Relaxed surfaces of ZrTe2 (P-3m1)

Miller indices refer to the conventional cell with roughly a = 4.0 Å, c = 6.8 Å. A slab's termination, or an adsorbate's site, needn't be the most stable one. Unless it was free, the lattice is the bulk crystal's, which may come from another functional.

A (0001) slab (4 Te and 2 Zr atoms), relaxed in r2SCAN+D4:
6
Lattice="4.0044 0 0 -2.0022 3.4679 0 0 0 25.338" pbc="T T F"
Te 2.002 1.156 7.488
Zr 0 0 9.257
Te 0 2.312 11.02
Te 2.002 1.156 14.318
Zr 0 0 16.081
Te 0 2.312 17.85
